Relaxed surfaces of RhFe3Si4 (R3)

Miller indices refer to the conventional cell with roughly a = 6.4 Å, c = 7.8 Å. A slab's termination, or an adsorbate's site, needn't be the most stable one. Unless it was free, the lattice is the bulk crystal's, which may come from another functional.

A (10-11) slab (9 Fe, 3 Rh and 12 Si atoms, net moment 12.6 μB), relaxed in r2SCAN with the first 8 atoms held:
24
Lattice="4.5135 0 0 -0.014 4.5135 0 0 0 26.6194" pbc="T T F"
Fe 2.865 2.872 11.683
Si 3.773 0.739 11.78
Si 0.704 2.93 12.597
Fe 1.636 0.645 12.681
Fe 3.86 1.646 13.914
Si 2.94 3.804 13.969
Si 1.572 1.565 14.839
Rh 0.597 3.904 14.936
Si 3.904 0.5 7.244
Fe 2.889 2.725 7.294
Si 0.66 2.924 7.907
Fe 1.664 0.63 8.117
Fe 3.873 1.639 9.383
Si 2.949 3.83 9.505
Si 1.581 1.574 10.305
Rh 0.618 3.897 10.414
Fe 2.847 2.907 16.224
Si 3.739 0.751 16.25
Si 0.694 2.978 17.149
Fe 1.61 0.697 17.177
Fe 3.808 1.663 18.39
Si 2.943 3.89 18.58
Si 1.486 1.655 19.339
Rh 0.661 3.911 19.381

A (01-12) slab (12 Fe, 4 Rh and 16 Si atoms, net moment 17.7 μB), relaxed in r2SCAN with the first 13 atoms held:
32
Lattice="4.5135 0 0 0 6.3732 0 0 0 26.674" pbc="T T F"
Fe 1.65 2.482 10.936
Rh 0.625 0 11.639
Fe 2.879 4.761 11.809
Fe 3.874 2.316 12.515
Si 0.718 4.155 12.495
Si 1.586 1.604 13.111
Si 3.773 0 13.563
Si 2.953 3.801 14.083
Fe 1.636 5.669 14.132
Rh 0.611 3.187 14.836
Fe 2.865 1.575 15.005
Si 0.704 0.969 15.691
Fe 3.86 5.503 15.712
Si 3.931 6.24 7.132
Si 2.921 3.803 7.735
Fe 1.701 5.81 7.808
Rh 0.619 3.241 8.412
Fe 2.851 1.51 8.606
Si 0.641 1.033 9.236
Fe 3.85 5.492 9.378
Si 1.57 4.754 9.945
Si 3.793 3.194 10.336
Si 2.948 0.609 10.927
Si 1.54 4.826 16.315
Si 3.784 3.135 16.711
Fe 1.645 2.512 17.264
Si 2.939 0.605 17.457
Rh 0.64 0.036 18.074
Fe 2.895 4.697 18.116
Fe 3.852 2.321 18.907
Si 0.675 4.189 18.854
Si 1.571 1.822 19.509

A (11-20) slab (12 Fe, 4 Rh and 16 Si atoms, net moment 17.4 μB), relaxed in r2SCAN with the first 11 atoms held:
32
Lattice="4.5135 0 0 0.0279 6.3929 0 0 0 26.732" pbc="T T F"
Si 2.942 3.788 10.992
Fe 0.653 3.192 11.704
Fe 2.877 1.612 11.87
Si 0.741 1.043 12.575
Rh 3.916 5.513 12.575
Si 1.574 4.759 13.189
Si 3.809 3.172 13.543
Fe 1.648 2.486 14.149
Si 2.928 0.591 14.178
Fe 0.667 6.389 14.891
Fe 2.891 4.809 15.057
Si 3.892 3.128 7.121
Si 2.905 0.638 7.76
Fe 1.648 2.643 7.804
Fe 0.653 0.033 8.474
Fe 2.888 4.814 8.614
Si 0.7 4.287 9.274
Rh 3.903 2.304 9.418
Si 1.579 1.554 9.996
Si 3.815 6.366 10.337
Fe 1.661 5.645 10.935
Si 0.755 4.238 15.746
Rh 3.913 2.333 15.803
Si 1.569 1.522 16.332
Si 3.875 6.343 16.78
Fe 1.681 5.69 17.282
Si 2.969 3.793 17.516
Fe 2.796 1.573 18.238
Fe 0.717 3.137 18.159
Si 0.63 0.989 18.981
Rh 3.902 5.447 18.971
Si 1.642 4.891 19.516

A (3-1-21) slab (18 Fe, 6 Rh and 24 Si atoms, net moment 27.5 μB), relaxed in r2SCAN with the first 16 atoms held:
48
Lattice="4.5135 0 0 0.0419 10.105 0 0 0 25.0567" pbc="T T F"
Si 2.928 0.055 11.202
Rh 3.916 5.231 11.232
Fe 2.905 7.819 11.35
Si 3.809 2.704 11.413
Si 1.574 4.323 11.577
Fe 0.681 9.37 11.69
Fe 1.648 1.862 11.772
Si 0.769 7.057 11.839
Rh 3.902 1.193 13.248
Si 2.956 6.122 13.218
Fe 2.891 3.781 13.366
Si 3.837 8.771 13.429
Si 1.56 0.285 13.593
Fe 0.667 5.332 13.706
Fe 1.676 7.929 13.788
Si 0.755 3.018 13.855
Si 2.97 8.223 7.104
Rh 3.805 3.114 7.198
Si 3.915 0.663 7.304
Fe 2.827 5.908 7.414
Si 1.503 2.338 7.515
Si 0.667 4.968 7.574
Fe 0.694 7.302 7.626
Fe 1.715 10.053 7.792
Si 2.926 4.013 9.149
Rh 3.964 9.257 9.213
Fe 2.845 1.698 9.335
Si 3.867 6.782 9.439
Si 1.635 8.325 9.527
Fe 0.632 3.317 9.654
Fe 1.685 5.825 9.67
Si 0.692 1.011 9.848
Si 2.979 2.096 15.3
Rh 3.933 7.25 15.289
Fe 2.963 9.856 15.433
Si 3.857 4.709 15.483
Si 1.616 6.333 15.544
Fe 0.678 1.307 15.726
Fe 1.679 3.892 15.799
Si 0.773 9.058 15.834
Rh 3.927 3.216 17.344
Fe 2.884 5.867 17.4
Si 3.147 8.226 17.463
Si 3.966 0.702 17.649
Fe 1.77 10.094 17.609
Si 1.655 2.404 17.678
Fe 0.853 7.403 17.724
Si 0.714 5.076 17.895

A (11-23) slab (18 Fe, 6 Rh and 24 Si atoms, net moment 27.4 μB), relaxed in r2SCAN with the first 16 atoms held:
48
Lattice="4.5135 0 0 0.014 10.0801 0 0 0 25.0842" pbc="T T F"
Si 1.56 8.98 11.212
Fe 0.64 3.846 11.276
Fe 1.634 1.303 11.381
Si 0.741 6.375 11.535
Si 2.928 4.711 11.615
Rh 3.902 9.801 11.732
Si 3.795 2.096 11.84
Fe 2.877 7.224 11.851
Si 1.56 2.935 13.233
Fe 0.653 7.882 13.297
Fe 1.648 5.339 13.402
Si 0.741 0.331 13.556
Si 2.942 8.747 13.636
Rh 3.902 3.757 13.753
Fe 2.877 1.179 13.872
Si 3.809 6.131 13.861
Si 1.599 0.95 7.193
Fe 0.798 5.94 7.24
Fe 1.594 3.412 7.373
Si 0.551 8.408 7.378
Si 3.05 6.77 7.483
Rh 3.91 1.764 7.663
Si 3.79 4.147 7.683
Fe 2.818 9.16 7.856
Si 1.591 4.972 9.219
Fe 0.622 9.89 9.242
Fe 1.643 7.37 9.321
Si 0.682 2.313 9.521
Si 2.905 0.721 9.563
Rh 3.908 5.756 9.705
Fe 2.847 3.186 9.825
Si 3.814 8.122 9.827
Si 1.562 6.987 15.259
Fe 0.7 1.859 15.359
Fe 1.648 9.385 15.48
Si 0.695 4.436 15.562
Si 2.973 2.657 15.667
Rh 3.891 7.769 15.746
Si 3.855 0.097 15.887
Fe 2.846 5.186 15.891
Fe 0.497 5.921 17.345
Fe 1.577 3.326 17.359
Si 1.541 0.908 17.492
Rh 3.84 1.73 17.724
Si 2.75 6.682 17.683
Si 0.716 8.387 17.733
Fe 2.922 9.151 17.807
Si 3.795 4.083 17.906

A (2-1-13) slab (18 Fe, 6 Rh and 24 Si atoms, net moment 26.7 μB), relaxed in r2SCAN with the first 20 atoms held:
48
Lattice="4.5135 0 0 -0.014 10.0801 0 0 0 27.5499" pbc="T T F"
Rh 0.611 9.801 11.409
Fe 3.874 2.195 11.505
Fe 1.636 5.888 11.975
Fe 2.865 8.326 12.081
Si 1.586 1.708 12.296
Si 2.953 4.1 12.521
Si 0.704 7.969 12.923
Si 3.773 0.331 13.233
Rh 0.611 3.757 13.43
Fe 3.86 6.231 13.526
Fe 1.622 9.923 13.996
Fe 2.865 2.282 14.102
Si 1.572 5.744 14.317
Si 2.94 8.136 14.542
Si 0.704 1.924 14.944
Si 3.759 4.367 15.254
Fe 3.86 0.187 15.547
Rh 0.597 7.792 15.451
Fe 1.622 3.879 16.017
Fe 2.851 6.318 16.123
Si 3.883 8.365 7.198
Fe 1.635 8.087 7.98
Fe 2.817 0.241 8.167
Si 2.917 6.185 8.54
Si 0.567 0.039 8.77
Si 3.855 2.24 9.158
Rh 0.618 5.815 9.329
Fe 3.824 8.25 9.584
Fe 1.642 1.842 9.886
Fe 2.884 4.235 10.046
Si 1.543 7.736 10.324
Si 2.944 0.108 10.595
Si 0.698 3.909 10.729
Si 3.793 6.333 11.182
Si 1.528 9.831 16.329
Si 2.945 2.119 16.721
Si 0.707 5.926 16.967
Si 3.745 8.359 17.201
Rh 0.634 1.755 17.541
Fe 3.826 4.205 17.552
Fe 1.626 7.952 18.025
Fe 2.865 0.192 18.127
Si 1.506 3.824 18.384
Si 2.893 6.016 18.613
Si 0.571 9.983 18.992
Rh 0.617 5.885 19.381
Fe 3.538 8.189 19.548
Si 1.267 8.087 20.395
